Relaxed point defects in LaMg6Ga2 (P4/mmm)

Each is one defect in a periodic cell, named by the atoms that it adds and removes. Nearby atoms may have rearranged, and its site needn't be the most stable one. Unless it was free, the lattice is the bulk crystal's, which may come from another functional.

One interstitial As atom (AsGa16La8Mg48), relaxed in r2SCAN with the lattice free:
73
Lattice="-8.9759 -8.9584 0 0 8.9584 -10.378 17.9518 17.9168 -20.7559" pbc="T T T"
Ga 11.267 20.153 -29.879
Ga 15.694 24.617 -29.905
Mg 8.978 15.669 -28.293
Mg 11.243 17.88 -28.275
Mg 13.509 20.153 -28.277
Mg 15.719 22.392 -28.26
Mg 8.978 13.457 -25.95
Mg 8.978 17.607 -25.95
Mg 11.519 20.153 -25.95
Mg 6.743 13.434 -23.641
Mg 8.978 15.669 -23.607
Mg 11.243 17.88 -23.625
Mg 13.509 20.153 -23.624
Ga 2.291 11.195 -22.021
Ga 6.75 11.195 -21.986
Ga 6.718 15.659 -21.996
Ga 11.238 15.659 -21.996
La 4.49 8.967 -20.761
La 4.49 13.423 -20.761
La 8.978 13.458 -20.773
La 8.978 17.89 -20.75
Ga 6.689 11.195 -19.501
Ga 11.238 15.69 -19.527
Mg 8.978 11.195 -18.116
Mg 0.002 6.721 -17.915
Mg 4.49 6.716 -17.894
Mg 6.713 8.922 -17.897
Mg 2.237 8.956 -17.882
Mg 4.447 11.195 -17.899
Mg 6.713 13.468 -17.897
Mg 11.243 13.468 -17.897
Mg 4.524 4.514 -15.572
Mg 0.002 4.783 -15.572
Mg 2.287 6.733 -15.572
Mg 6.693 6.699 -15.572
Mg 0.002 8.933 -15.572
Mg 4.456 8.917 -15.572
Mg 6.437 11.195 -15.572
As 8.978 11.195 -15.572
Mg 4.49 6.716 -13.25
Mg 2.237 8.956 -13.263
Mg -2.262 4.51 -13.247
Mg 2.267 4.51 -13.247
Mg 0.002 6.721 -13.229
Mg 6.713 8.922 -13.247
Mg 4.447 11.195 -13.246
Mg 8.978 11.195 -13.029
Ga -2.287 2.237 -11.643
Ga 2.262 6.731 -11.618
La -4.486 0.009 -10.383
La -4.486 4.464 -10.383
La 0.002 4.499 -10.372
La 0.002 8.932 -10.395
Ga -2.225 2.237 -9.158
Ga 2.23 2.237 -9.158
Ga 2.262 6.7 -9.149
Ga 6.718 6.731 -9.149
Mg -4.486 -2.243 -7.516
Mg -2.233 -0.002 -7.504
Mg 0.002 2.237 -7.498
Mg 2.237 4.475 -7.504
Mg -4.52 -4.444 -5.194
Mg -6.689 -2.259 -5.194
Mg -2.283 -2.226 -5.194
Mg -4.452 -0.041 -5.194
Mg -2.237 2.237 -5.194
Mg 2.242 2.237 -5.194
Mg -6.739 -4.483 -2.885
Mg -4.486 -2.243 -2.872
Mg -2.233 -0.002 -2.885
Mg 0.002 2.237 -2.891
Ga -6.746 -6.722 -1.23
Ga -2.258 -2.227 -1.24
